Relaxed structures: amorphous SiO2/HfO2 with an oxide layer of 75% Rb and 25% Ba

Each slab has the added oxide between SiO2 below and HfO2 above. Learned potentials melted, quenched and relaxed it. DFT then relaxed only its middle, for up to 12 steps.

A slab (Ba2Hf24O101Rb6Si24), relaxed in r2SCAN:
157
Lattice="10.5 0 0 0 10.5 0 0 0 29" pbc="T T F"
O 7.322 1.73 5.05
O 6.641 9.567 5.13
O 9.236 10.458 5.159
O 7.495 7.1 5.316
O 0.609 8.67 5.275
O 7.77 4.581 5.368
O 1.306 0.767 5.519
Si 7.697 0.242 5.603
O 10.034 6.24 5.582
O 4.83 7.526 5.718
O 2.22 6.694 5.776
Si 0.179 10.134 5.813
Si 6.352 8.117 5.862
O 3.028 2.708 5.989
Si 7.357 3.101 5.957
Si 8.454 5.959 5.958
O 4.219 4.967 6.078
Si 0.727 7.261 6.076
Si 3.73 6.478 6.342
O 5.844 3.1 6.574
Si 1.938 1.7 6.691
Si 4.263 3.494 6.745
O 8.655 2.882 6.885
O 7.672 0.173 7.237
O 6.643 8.289 7.445
O 0.143 10.117 7.444
O 0.671 2.4 7.492
O 8.443 6.073 7.591
O 0.541 7.594 7.676
O 2.887 0.908 7.777
O 3.634 6.554 7.94
Si 9.725 2.888 8.073
Si 7.491 9.409 8.245
O 3.903 3.24 8.337
Si 0.024 8.908 8.524
O 10.012 4.357 8.707
O 8.918 8.725 8.66
Si 8.684 5.269 8.938
Si 3.494 1.739 9.024
O 9.142 2.072 9.373
O 7.557 4.139 9.351
Si 4.031 7.079 9.443
O 4.636 8.59 9.539
O 4.9 1.292 9.629
O 6.903 9.725 9.697
O 0.657 9.576 9.821
O 5.137 6.023 10.025
O 2.274 1.504 10.104
O 8.983 6.172 10.242
Si 8.128 2.926 10.345
Rb 1.769 4.41 10.489
O 2.807 7.109 10.514
Si 5.721 9.128 10.637
Si 1.431 0.199 10.815
O 7.031 1.989 11.017
Si 5.459 1.461 11.177
O 2.578 9.645 11.317
O 8.983 3.793 11.488
Si 5.68 6.217 11.566
O 6.124 7.845 11.58
O 5.48 10.37 11.64
Si 8.638 5.408 11.657
O 7.069 5.442 11.896
Si 2.468 8.092 11.857
O 0.515 0.768 11.954
O 4.592 2.359 12.115
O 0.913 7.597 12.132
Rb 8.91 9.506 12.525
O 4.735 5.744 12.717
O 9.37 6.171 12.848
O 1.21 5.07 13.17
Si 0.475 6.461 13.23
O 3.314 8.056 13.181
Rb 3.276 0.312 13.721
Ba 3.393 3.913 13.901
Rb 10.114 2.827 14.327
Ba 5.384 7.527 14.641
O 5.857 9.98 14.649
O 0.387 7.275 14.651
Rb 6.624 4.341 15.274
O 3.832 5.563 15.629
O 4.373 1.979 15.65
O 9.126 5.666 15.816
Si 9.76 7.166 15.812
O 8.681 8.349 15.837
Hf 6.041 0.83 15.93
O 7.763 2.034 15.94
Rb 2.901 8.698 16.533
O 1.999 0.672 17.197
O 10.427 7.282 17.341
O 5.138 7.014 17.399
O 7.338 10.432 17.401
O 4.824 0.259 17.511
O 10.134 3.419 17.476
Hf 3.887 5.324 17.531
O 9.864 0.143 17.633
O 5.016 3.584 17.558
Hf 3.495 1.894 17.682
O 2.431 3.707 17.672
Hf 8.685 1.837 17.761
Hf 9.111 5.271 17.821
Hf 8.69 8.925 17.911
O 7.686 3.997 18.108
O 7.894 6.818 18.255
O 2.407 6.211 18.527
Hf 0.985 0.21 18.949
O 2.01 9.005 19.016
Hf 6.029 0.025 19.119
Hf 0.958 3.443 19.071
Hf 6.05 7.278 19.12
O 7.294 1.74 19.196
Hf 6.091 3.451 19.188
Hf 1.013 7.356 19.191
O 2.149 1.842 19.41
O 7.311 8.945 19.364
O 10.08 1.92 19.546
O 10.309 5.343 19.484
O 5.137 5.363 19.54
O 9.991 8.852 19.549
O 4.776 1.867 19.557
O 4.843 8.867 19.623
O 0.767 0.128 21.249
O 6.016 0.128 21.239
O 0.766 3.626 21.246
O 6.014 3.631 21.239
O 0.767 7.132 21.245
O 6.015 7.128 21.237
O 3.488 0.132 21.432
O 8.741 0.129 21.439
O 3.485 3.629 21.431
O 8.739 3.63 21.439
O 3.489 7.13 21.439
O 8.738 7.132 21.434
Hf 4.605 1.881 21.718
Hf 9.856 1.88 21.731
Hf 4.602 5.379 21.721
Hf 9.852 5.382 21.724
Hf 4.605 8.881 21.719
Hf 9.857 8.88 21.73
Hf 2.023 0.129 22.83
Hf 7.268 0.128 22.825
Hf 2.018 3.628 22.829
Hf 7.266 3.629 22.825
Hf 2.018 7.129 22.829
Hf 7.266 7.129 22.824
O 0.724 1.881 23.207
O 3.168 1.879 23.248
O 5.972 1.882 23.192
O 0.721 5.383 23.197
O 3.163 5.375 23.249
O 5.968 5.38 23.196
O 8.411 5.382 23.248
O 0.727 8.878 23.204
O 3.169 8.883 23.248
O 5.973 8.88 23.193
O 8.413 1.879 23.252
O 8.415 8.877 23.252

A slab (Ba2Hf24O101Rb6Si24), relaxed in r2SCAN:
157
Lattice="10.5 0 0 0 10.5 0 0 0 30" pbc="T T F"
O 2.17 0.05 5.529
O 9.89 1.242 5.489
O 4.675 0.869 5.554
O 7.197 1.579 5.731
O 4.207 8.718 5.891
O 5.341 3.475 6.01
Si 0.76 0.581 6.182
Si 3.661 10.243 6.159
Si 5.706 1.906 6.274
O 4.379 6.017 6.268
O 2.787 3.875 6.371
Si 8.631 1.666 6.482
Si 4.265 4.461 6.723
Si 4.683 7.5 6.881
O 0.191 9.733 6.888
O 0.354 4.46 7.039
O 1.183 1.843 7.107
O 8.65 3.185 7.071
O 6.298 7.531 7.143
Si 1.56 3.396 7.318
O 8.454 5.859 7.446
O 8.646 0.603 7.724
Si 9.352 4.511 7.675
O 3.704 10.429 7.784
O 5.608 1.663 7.891
Si 7.62 7.162 8.03
O 8.622 8.437 8.027
Si 9.533 9.768 8.031
O 3.813 7.754 8.237
O 4.452 4.374 8.348
Si 4.726 0.668 8.814
O 2.054 3.38 8.864
O 9.582 4.357 9.271
Si 3.205 4.487 9.444
O 5.21 9.703 9.389
O 7.182 6.655 9.493
O 10.073 9.828 9.574
O 2.571 5.883 9.741
Si 4.152 8.447 9.654
O 4.189 1.294 10.212
Rb 1.219 1.478 10.246
O 2.821 8.96 10.431
O 7.241 8.981 10.467
O 7.002 1.337 10.596
O 5.005 7.511 10.697
Si 6.623 7.506 10.735
O 3.834 3.908 10.84
Si 9.86 4.206 10.883
O 8.959 2.888 11.239
Si 9.864 9.425 11.161
Si 7.147 10.363 11.279
O 0.813 3.899 11.413
O 9.64 7.864 11.435
O 6.405 3.786 11.526
Si 7.454 2.563 11.61
Si 4.474 0.869 11.794
O 9.223 5.41 11.764
O 8.695 10.349 11.825
O 0.769 9.845 11.862
Si 2.326 9.311 11.968
Si 4.857 3.775 12.09
O 5.721 10.334 12.121
Ba 2.266 5.865 12.209
O 7.2 7.003 12.15
O 3.105 0.216 12.354
Si 8.838 6.821 12.436
O 4.635 2.225 12.636
O 2.542 8.216 13.048
O 7.41 1.974 13.125
O 4.497 4.779 13.25
Rb 0.982 1.776 13.888
O 9.104 6.994 13.977
O 9.109 0.291 14.433
Si 8.191 1.545 14.482
Rb 6.243 6.301 14.758
O 9.025 2.883 15.101
Rb 3.532 9.405 15.465
Rb 4.387 2.854 15.716
O 7.076 1.661 15.756
Rb 10.346 5.388 15.806
Ba 9.786 8.944 15.943
O 2.144 1.185 16.247
Si 7.977 2.936 16.392
O 1.456 7.935 16.428
O 7.284 4.372 16.469
O 8.508 2.429 17.819
Hf 1.863 1.087 18.124
O 3.162 3.128 18.13
O 8.235 6.554 18.134
O 2.999 9.737 18.131
O 8.247 9.776 18.139
O 2.988 6.234 18.223
O 5.733 6.478 18.23
O 0.452 9.945 18.17
O 5.963 2.839 18.317
O 0.607 2.933 18.255
O 0.467 6.164 18.315
Hf 1.784 8.035 18.34
O 5.752 9.842 18.265
Hf 6.941 4.829 18.497
Hf 7.002 1.002 18.63
Hf 7.045 8.156 18.747
Hf 1.861 4.588 18.78
O 3.275 1.154 19.741
Hf 9.747 2.771 19.732
Hf 4.413 2.868 19.735
O 8.514 4.512 19.678
Hf 4.274 9.846 19.729
Hf 9.704 9.878 19.749
Hf 4.321 6.387 19.789
Hf 9.625 6.364 19.753
O 8.448 1.109 19.978
O 3.234 8.081 19.986
O 0.471 8.102 20.105
O 8.466 8.133 20.122
O 0.474 1.101 20.2
O 5.754 1.078 20.222
O 3.239 4.601 20.22
O 5.761 4.673 20.17
O 0.464 4.553 20.293
O 5.738 8.107 20.263
O 4.593 2.849 21.891
O 9.845 2.843 21.887
O 4.586 6.358 21.895
O 9.838 6.353 21.888
O 4.584 9.856 21.892
O 9.835 9.853 21.886
O 1.872 2.85 22.08
O 7.121 2.851 22.079
O 1.865 6.353 22.087
O 7.113 6.354 22.089
O 1.863 9.854 22.086
O 7.112 9.852 22.088
Hf 0.75 1.102 22.372
Hf 6 1.103 22.375
Hf 0.755 4.598 22.37
Hf 6.004 4.6 22.376
Hf 0.749 8.103 22.372
Hf 5.998 8.104 22.38
Hf 8.589 2.848 23.471
Hf 3.337 2.85 23.474
Hf 3.335 6.353 23.477
Hf 8.588 6.351 23.473
Hf 3.333 9.854 23.477
Hf 8.585 9.851 23.473
O 4.628 1.103 23.849
O 9.878 1.097 23.846
O 4.632 4.602 23.845
O 9.883 4.597 23.839
O 9.879 8.103 23.843
O 2.186 1.106 23.901
O 7.438 1.104 23.901
O 2.192 4.6 23.9
O 7.444 4.599 23.9
O 2.186 8.103 23.9
O 4.627 8.108 23.852
O 7.439 8.102 23.903

A slab (Ba2Hf24O101Rb6Si24), relaxed in r2SCAN:
157
Lattice="10.5 0 0 0 10.5 0 0 0 30" pbc="T T F"
O 2.688 8.373 5.475
O 5.634 8.903 5.514
O 8.114 7.74 5.572
O 8.917 5.226 5.807
O 0.233 7.231 5.796
O 9.83 2.774 6.019
O 2.514 5.866 6.144
O 7.098 3.295 6.223
Si 9.237 6.753 6.234
Si 4.132 8.754 6.176
O 1.936 1.716 6.295
Si 1.753 7.309 6.322
Si 7.04 8.724 6.318
O 4.581 2.198 6.484
Si 8.638 3.799 6.52
O 4.945 4.82 6.465
O 7.721 10.191 6.538
Si 0.407 1.832 6.846
O 3.812 10.216 6.784
O 10.269 0.332 6.891
Si 5.612 3.394 6.888
Si 3.354 1.25 6.996
Si 3.883 5.871 7.04
O 4.424 7.41 7.064
Si 8.854 0.055 7.65
O 6.888 8.104 7.84
O 9.16 6.843 7.857
O 1.863 7.658 7.941
O 8.757 3.938 8.147
O 0.353 2.418 8.385
O 8.46 1.379 8.5
O 5.71 3.415 8.492
O 3.043 1.366 8.564
O 3.432 5.638 8.595
Si 8.254 7.881 8.712
O 9.001 9.326 8.695
Si 9.342 2.672 8.978
Si 2.546 6.866 9.22
Si 2.97 1.892 10.106
Si 5.478 3.823 10.075
O 8.213 7.16 10.135
O 3.697 7.6 10.107
O 1.39 6.382 10.245
O 4.016 3.083 10.399
O 5.388 5.465 10.359
O 9.454 2.878 10.553
O 1.594 2.526 10.767
O 3.246 0.494 10.928
Si 4.947 6.927 10.949
O 6.545 3.178 11.033
O 6.087 8.097 11.007
O 0.872 9.703 11.214
Si 0.266 3.089 11.502
Si 7.627 7.783 11.542
O 8.575 9.208 11.575
Si 0.905 6.212 11.789
O 0.343 4.667 11.907
Si 2.31 10.118 11.924
Ba 7.356 1.159 12.116
Si 10.127 9.065 12.086
O 10.422 7.461 12.176
O 4.518 6.678 12.505
O 2.987 8.805 12.544
O 10.374 2.146 12.763
O 2.067 6.303 12.896
O 7.703 7.048 12.901
O 1.986 0.628 13.153
Si 3.263 7.368 13.296
O 10.123 10.028 13.426
Rb 3.348 3.416 13.486
Si 0.489 0.939 13.744
Rb 6.992 4.638 13.787
O 6.284 1.674 14.192
O 3.423 7.554 14.85
O 0.535 1.365 15.224
Si 5.649 1.844 15.657
O 4.014 1.903 15.703
Rb 8.095 7.889 15.729
O 3.238 4.825 15.802
O 8.151 5.102 16.236
O 5.952 3.337 16.285
Ba 2.456 10.371 16.564
Rb 0.359 4.548 16.655
Hf 3.815 6.567 16.673
O 6.174 0.779 16.774
Rb 9.123 1.046 16.952
O 5.362 7.897 16.96
Hf 3.779 3.46 17.214
Hf 7.012 4.578 17.606
O 5.086 5.256 17.678
O 2.191 2.279 17.8
O 2.317 7.108 17.774
O 0.373 9.868 17.895
O 7.565 9.616 18.46
O 7.606 2.775 18.566
O 2.663 4.608 18.573
O 7.462 6.456 18.657
Hf 6.152 8.086 18.73
Hf 6.15 1.172 18.751
O 4.754 2.473 18.816
O 2.765 9.919 19.01
O 10.43 6.056 19.334
O 10.388 3.218 19.375
Hf 1.842 6.275 19.568
O 5.392 9.987 19.585
Hf 1.782 2.886 19.666
Hf 0.803 9.896 19.712
O 4.52 7.492 19.767
O 9.694 0.747 20.067
O 9.779 8.479 20.228
Hf 8.736 2.716 20.278
Hf 8.744 6.519 20.259
Hf 8.3 9.816 20.302
Hf 3.774 9.196 20.426
Rb 4.839 4.745 20.511
O 1.799 1.131 20.728
O 7.23 1.179 20.678
O 7.899 4.608 20.662
O 1.942 8.109 20.708
O 1.928 4.619 20.836
O 7.261 8.027 20.763
O 3.303 2.848 22.417
O 8.554 2.84 22.419
O 3.309 6.34 22.417
O 8.558 6.343 22.416
O 3.308 9.838 22.42
O 8.557 9.84 22.419
O 0.778 2.841 22.614
O 6.028 2.841 22.613
O 0.784 6.343 22.609
O 6.033 6.343 22.616
O 0.781 9.842 22.614
O 6.031 9.84 22.611
Hf 1.894 1.092 22.903
Hf 7.145 1.092 22.903
Hf 1.897 4.592 22.901
Hf 7.145 4.592 22.902
Hf 1.9 8.092 22.903
Hf 7.15 8.092 22.904
Hf 4.557 2.842 24
Hf 9.808 2.84 24.003
Hf 4.562 6.341 24.003
Hf 9.815 6.341 23.998
Hf 4.565 9.84 24.001
Hf 9.812 9.839 24.003
O 0.458 1.09 24.43
O 3.268 1.097 24.372
O 5.708 1.09 24.426
O 8.517 1.092 24.376
O 0.459 4.592 24.424
O 3.265 4.595 24.377
O 5.707 4.59 24.427
O 8.518 4.594 24.373
O 0.465 8.09 24.426
O 3.273 8.091 24.377
O 5.714 8.093 24.428
O 8.524 8.093 24.376

A slab (Ba2Hf24O101Rb6Si24), relaxed in r2SCAN:
157
Lattice="10.5 0 0 0 10.5 0 0 0 30" pbc="T T F"
O 8.064 9.692 5.417
O 6.904 7.275 5.658
O 8.141 2.042 5.858
O 1.685 6.778 5.928
O 9.667 7.594 5.933
O 1.143 9.414 5.922
O 4.306 6.373 6.054
Si 8.178 8.204 6.122
O 1.596 1.596 6.236
O 2.412 4.269 6.296
Si 8.206 0.493 6.412
Si 0.683 7.931 6.456
O 10.346 3.455 6.611
Si 2.838 5.842 6.582
Si 5.647 7.048 6.71
Si 0.858 0.258 6.804
O 9.749 0.4 6.926
Si 1.409 3.101 6.869
Si 8.802 3.103 6.935
O 8.108 4.556 7.11
O 5.395 8.51 7.44
O 6.993 0.261 7.507
O 7.948 8.412 7.743
O 6.148 6.028 7.859
O 0.767 7.976 8.086
O 2.857 6.079 8.176
Si 6.639 9.309 8.175
O 8.52 2.298 8.331
O 1.36 10.481 8.327
Si 7.375 5.182 8.427
O 1.627 2.932 8.456
Si 0.899 9.18 9.177
O 6.852 3.969 9.361
O 8.836 5.055 9.364
Si 8.334 3.389 9.649
Si 3.112 7.012 9.581
O 4.547 7.744 9.654
O 6.446 9.409 9.753
O 2.109 8.265 9.906
Si 1.826 2.913 10.03
O 3.239 3.588 10.397
Rb 8.527 7.455 10.5
O 10.482 9.501 10.462
O 1.94 1.393 10.562
Si 5.092 8.932 10.637
O 4.122 10.252 10.628
O 0.643 3.826 10.701
O 3.213 6.068 10.899
O 8.516 2.75 11.09
Si 3.022 0.583 11.483
Si 3.342 4.633 11.625
O 5.563 8.432 12.049
Si 0.499 9.644 12.081
O 2.066 10.01 12.245
O 6.269 2.139 12.286
Si 0.569 4.331 12.281
O 3.717 1.623 12.478
Si 7.684 2.946 12.546
O 4.619 4.189 12.508
O 10.234 5.69 12.524
O 10.071 0.354 12.601
O 2.12 4.61 12.693
O 0.271 8.231 12.81
O 7.526 4.418 13.028
Si 4.898 2.601 13.089
O 0.144 3.044 13.105
O 8.302 7.502 13.097
Ba 7.249 10.014 13.31
Si 9.782 7.033 13.408
O 8.445 1.957 13.64
Si 10.078 1.632 13.7
Ba 6.063 6.312 13.806
O 4.976 2.475 14.636
O 0.267 1.237 15.023
O 10.078 6.804 14.989
O 6.47 9.218 15.355
O 7.523 6.496 15.897
Rb 2.467 3.179 16.031
Rb 7.248 3.398 16.22
Rb 3.716 10.445 16.25
Si 9.089 6.605 16.33
Rb 2.325 6.735 16.629
O 4.506 4.855 16.825
Hf 6.669 8.159 16.937
O 9.569 5.265 17.058
O 4.702 8.072 17.177
O 9.081 7.949 17.275
Rb 10.474 1.31 17.65
O 1.136 3.619 18.515
O 6.66 9.365 18.542
O 1.351 9.541 18.555
O 2.692 1.538 18.74
O 6.082 3.13 18.729
Hf 4.927 4.949 18.651
O 6.314 6.596 18.684
O 0.564 6.676 18.889
O 8.877 3.075 18.956
Hf 10.137 4.734 18.951
Hf 10.173 8.621 19.052
O 4.278 10.211 19.113
O 3.567 6.408 19.197
Hf 4.729 8.266 19.236
O 9.132 10.347 19.363
Hf 4.599 1.712 19.494
O 3.786 3.669 19.749
Hf 2.331 10.301 20.234
Hf 1.991 2.931 20.255
Hf 7.435 3.256 20.25
O 8.605 8.082 20.32
Hf 7.506 9.906 20.278
O 8.674 5.089 20.379
Hf 7.358 6.554 20.446
Hf 1.959 6.773 20.386
O 6.496 1.31 20.611
O 3.219 8.432 20.576
O 0.9 1.281 20.791
O 1.012 4.842 20.773
O 6.121 4.849 20.777
O 6.058 8.286 20.836
O 0.738 8.4 20.834
O 3.562 1.371 21.083
O 2.032 3.09 22.465
O 7.288 3.086 22.473
O 2.037 6.585 22.465
O 7.287 6.58 22.469
O 2.032 10.083 22.464
O 7.282 10.089 22.471
O 4.758 3.086 22.658
O 10.008 3.09 22.669
O 4.76 6.586 22.666
O 10.009 6.589 22.661
O 4.756 10.088 22.666
O 10.002 10.086 22.656
Hf 0.618 1.336 22.945
Hf 0.623 4.84 22.95
Hf 0.622 8.339 22.946
Hf 5.872 1.338 22.956
Hf 5.874 4.835 22.953
Hf 5.87 8.337 22.953
Hf 3.284 3.085 24.049
Hf 8.536 3.087 24.059
Hf 3.284 6.585 24.052
Hf 8.537 6.586 24.054
Hf 3.281 10.086 24.051
Hf 8.536 10.085 24.053
O 1.985 1.336 24.417
O 7.238 1.34 24.432
O 1.987 4.841 24.427
O 7.239 4.836 24.431
O 1.989 8.338 24.421
O 7.241 8.336 24.423
O 4.427 1.34 24.477
O 9.68 1.332 24.473
O 4.429 4.832 24.472
O 9.682 4.841 24.477
O 4.43 8.335 24.477
O 9.683 8.339 24.474

A slab (Ba2Hf24O101Rb6Si24), relaxed in r2SCAN:
157
Lattice="10.5 0 0 0 10.5 0 0 0 30" pbc="T T F"
O 5.563 3.87 5.469
O 8.309 4.967 5.484
O 2.836 3.386 5.704
O 0.028 6.51 5.743
O 0.514 9.245 5.859
O 0.252 3.848 5.967
O 1.137 1.319 6.161
Si 7.028 4.199 6.171
Si 9.777 5.136 6.205
Si 4.324 3.213 6.346
O 6.629 0.207 6.364
O 9.182 0.542 6.383
O 7.637 2.713 6.38
Si 1.472 2.885 6.44
O 4.456 1.588 6.474
O 4.326 9.26 6.523
Si 0.607 7.782 6.573
Si 0.201 0.11 6.694
Si 5.103 0.162 6.916
Si 7.81 1.194 6.879
O 2.194 7.564 6.891
O 6.644 5.121 7.466
Si 3.623 8.075 7.462
O 4.559 6.758 7.676
O 4.365 4.037 7.768
O 9.522 5.233 7.793
O 10.154 7.907 7.896
O 1.792 2.909 8.032
Si 5.218 5.362 8.234
O 0.399 10.289 8.316
O 5.194 0.178 8.523
O 7.838 1.337 8.481
O 3.38 8.829 8.887
Si 10.381 8.952 9.129
Si 9.919 4.982 9.3
Si 1.634 3.073 9.597
O 8.976 3.734 9.706
O 0.972 4.575 9.693
Si 4.548 9.655 9.745
O 5.481 5.719 9.794
Si 7.185 1.164 9.962
O 9.141 9.514 9.994
O 3.117 2.744 10.099
O 9.544 6.232 10.195
O 5.871 2.131 10.291
O 0.774 8.157 10.31
O 0.503 2.129 10.361
O 7.322 7.639 10.442
O 6.824 10.147 10.362
O 4.931 8.333 10.656
O 3.989 0.327 10.778
Si 4.325 1.938 10.829
Si 9.557 2.763 10.84
Si 5.892 6.974 10.841
O 8.39 1.656 11.035
Si 7.973 8.988 11.068
Si 10.377 7.098 11.263
O 9.327 8.035 12.046
O 9.8 3.622 12.194
O 0.685 6.024 12.222
O 4.265 2.677 12.267
O 5.886 6.423 12.31
Rb 0.052 0.08 12.524
O 7.647 9.676 12.565
Rb 6.73 3.879 12.745
O 1.759 3.506 12.889
Si 0.446 4.531 13.037
Rb 3.53 7.325 13.109
Si 3.305 3.341 13.441
O 6.031 1.014 13.867
Si 6.907 10.116 13.928
O 3.785 4.724 14.02
Rb 8.247 6.74 14.331
O 10.43 4.794 14.484
O 5.872 8.974 14.453
O 3.509 2.088 14.55
O 8.123 10.273 15.029
Si 5.082 1.727 15.055
O 5.773 3.05 15.586
O 4.888 0.571 16.211
Rb 2.036 10.442 16.201
Hf 5.361 9.116 16.412
Ba 3.986 5.246 16.49
O 3.849 7.989 16.626
O 10.481 8.539 16.721
Hf 8.821 9.52 16.795
Rb 0.246 3.216 16.89
O 7.171 8.262 16.877
Ba 7.264 2.61 17.752
O 9.062 0.599 17.877
O 8.769 4.458 18.211
O 2.106 1.432 18.408
O 2.224 4.213 18.409
O 5.094 3.828 18.486
O 5.357 6.643 18.54
O 1.988 6.761 18.466
O 5.373 9.317 18.523
O 2.031 9.267 18.642
Hf 0.403 8.016 18.726
O 8.851 8.705 18.775
Hf 3.448 2.778 19.012
Hf 3.634 7.849 18.966
Hf 6.986 7.859 18.997
O 7.139 0.991 19.843
O 10.42 6.388 19.825
Hf 8.989 0.047 20.024
Hf 1.836 0.215 20.055
Hf 8.938 4.908 20.065
Hf 5.468 5.135 20.094
Hf 1.773 5.296 20.055
O 7.322 6.304 20.101
Hf 5.456 0.011 20.239
O 0.059 1.139 20.208
O 3.837 1.178 20.237
O 3.64 6.337 20.322
O 0.225 9.142 20.471
O 3.575 3.866 20.648
O 7.097 3.869 20.571
O 0.217 3.98 20.602
O 7.003 9.04 20.605
O 3.753 9.097 20.582
O 1.906 5.047 22.242
O 5.404 5.046 22.242
O 8.907 5.051 22.248
O 1.897 10.296 22.228
O 5.402 10.294 22.228
O 8.9 10.298 22.229
O 1.901 2.52 22.433
O 5.404 2.519 22.43
O 8.903 2.523 22.436
O 1.905 7.767 22.425
O 5.403 7.765 22.426
O 8.904 7.769 22.434
Hf 0.154 3.637 22.729
Hf 3.653 3.635 22.722
Hf 7.153 3.637 22.727
Hf 0.155 8.885 22.71
Hf 3.654 8.883 22.708
Hf 7.152 8.883 22.712
Hf 1.9 1.045 23.816
Hf 5.401 1.045 23.815
Hf 8.9 1.045 23.818
Hf 1.907 6.3 23.823
Hf 5.404 6.298 23.824
Hf 8.906 6.302 23.83
O 3.651 2.192 24.245
O 7.15 2.192 24.249
O 0.161 5.004 24.205
O 3.656 5.003 24.197
O 7.154 5.003 24.202
O 0.158 7.448 24.244
O 3.655 7.448 24.244
O 7.152 7.446 24.245
O 0.148 10.25 24.185
O 3.651 10.252 24.18
O 7.15 10.25 24.184
O 0.151 2.191 24.251

A slab (Ba2Hf24O101Rb6Si24), relaxed in r2SCAN:
157
Lattice="10.5 0 0 0 10.5 0 0 0 30" pbc="T T F"
O 8.124 0.929 5.458
O 7.974 6.078 5.602
O 0.269 1.223 5.73
O 9.106 3.44 5.659
O 7.489 8.835 5.676
O 5.513 0.102 5.772
Si 9.298 1.867 6.096
Si 7.098 10.354 6.12
O 2.879 0.58 6.271
O 4.642 2.486 6.363
Si 8.251 4.642 6.381
O 5.643 7.14 6.396
Si 7.268 7.373 6.356
O 1.047 9.253 6.535
O 6.774 4.021 6.581
O 4.247 4.987 6.618
Si 1.318 0.357 6.651
Si 4.408 0.924 6.655
O 2.831 7.26 6.715
Si 5.257 3.793 7.05
Si 4.265 6.544 7.038
Si 1.547 7.996 7.441
O 7.22 0.104 7.732
O 9.171 1.807 7.717
O 0.276 7.023 7.724
O 9.016 5.047 7.77
O 8.074 7.434 7.789
O 4.71 0.629 8.245
O 1.049 0.831 8.188
Si 9.333 6.546 8.344
O 5.75 8.758 8.549
O 5.366 3.629 8.662
O 4.401 6.579 8.66
O 2.059 8.61 8.849
Si 6.03 10.327 8.786
Si 10.263 1.562 8.869
O 0.169 3.092 9.23
O 2.837 3.448 9.222
Si 5.082 7.731 9.567
Si 4.336 3.58 9.892
O 9.262 6.614 9.942
Si 1.439 3.688 9.993
O 9.919 0.74 10.215
O 1.281 5.275 10.248
O 6.279 0.071 10.373
Si 2.463 8.688 10.404
O 6.234 7.163 10.525
O 4.072 8.645 10.454
O 4.389 2.294 10.877
O 4.72 4.786 10.922
O 1.766 10.011 10.997
O 9.964 8.799 11.147
O 1.345 2.947 11.434
Si 9.422 7.308 11.381
O 2.123 7.439 11.387
Si 0.172 10.261 11.368
O 7.391 4.441 11.691
Si 1.441 6.026 11.683
Si 6.253 10.465 12.041
Si 5.904 4.706 12.103
Si 6.504 7.414 12.094
Ba 9.024 2.549 12.257
O 10.452 6.383 12.251
O 8.113 7.368 12.329
Si 4.444 2.242 12.496
O 6.016 8.89 12.539
O 7.553 0.591 12.645
O 4.938 0.722 12.743
O 2.192 5.037 12.722
O 0.038 0.389 12.787
O 5.787 6.188 12.897
Si 1.729 3.444 12.95
O 5.398 3.442 13.07
O 3.041 2.508 13.299
O 0.532 3.338 13.953
Rb 2.507 10.146 14.241
Rb 8.886 9.485 14.534
Rb 9.157 5.474 14.834
O 0.818 8.613 15.854
Rb 5.957 2.342 15.963
Rb 5.54 7.551 16.118
Rb 2.368 3.426 16.175
O 3.872 0.502 16.532
O 7.564 0.255 16.637
O 7.119 5.262 16.678
O 0.308 5.788 16.906
O 3.207 6.412 17.175
Hf 1.452 7.427 17.171
Ba 10.398 0.315 17.864
O 2.062 1.677 18.264
Hf 3.641 0.317 18.377
O 8.647 8.947 18.432
O 2.132 9.166 18.388
Hf 7.033 10.333 18.384
O 8.938 3.74 18.51
O 5.197 3.926 18.477
Hf 7.108 4.989 18.519
O 5.256 9.139 18.478
O 1.893 4.405 18.728
O 5.529 1.246 18.799
Hf 10.393 5.195 18.765
Hf 3.766 5.407 18.86
O 5.7 6.419 19.098
O 0.605 7.114 19.173
O 8.61 6.231 19.301
O 8.152 1.121 19.398
Hf 1.873 2.733 19.995
O 0.189 1.694 20.115
O 3.379 6.96 20.07
Hf 5.195 8.088 20.142
Hf 8.928 8.058 20.087
Hf 5.206 2.715 20.164
Hf 1.9 8.357 20.21
O 3.529 1.649 20.289
Hf 8.966 2.645 20.278
O 7.066 3.727 20.516
O 0.064 4.21 20.591
O 3.698 4.17 20.575
O 7.083 8.887 20.553
O 0.063 9.215 20.59
O 3.631 9.437 20.582
O 1.848 0.649 22.195
O 5.347 0.656 22.192
O 8.848 0.656 22.194
O 1.851 5.899 22.199
O 5.348 5.907 22.197
O 8.847 5.909 22.199
O 1.85 3.373 22.39
O 5.349 3.381 22.392
O 8.852 3.382 22.387
O 1.848 8.623 22.38
O 5.349 8.63 22.394
O 8.847 8.63 22.392
Hf 0.102 4.497 22.681
Hf 3.598 4.495 22.682
Hf 7.1 4.499 22.677
Hf 0.099 9.745 22.675
Hf 3.597 9.743 22.673
Hf 7.098 9.747 22.679
Hf 1.848 1.905 23.78
Hf 5.347 1.908 23.778
Hf 8.849 1.912 23.776
Hf 1.848 7.16 23.779
Hf 5.348 7.158 23.783
Hf 8.848 7.162 23.784
O 0.097 0.616 24.147
O 3.597 0.613 24.145
O 7.095 0.618 24.149
O 0.099 3.058 24.207
O 3.596 3.055 24.21
O 7.101 3.059 24.202
O 0.099 5.868 24.152
O 3.601 5.866 24.153
O 7.096 5.868 24.151
O 0.102 8.31 24.203
O 3.593 8.308 24.205
O 7.099 8.31 24.211
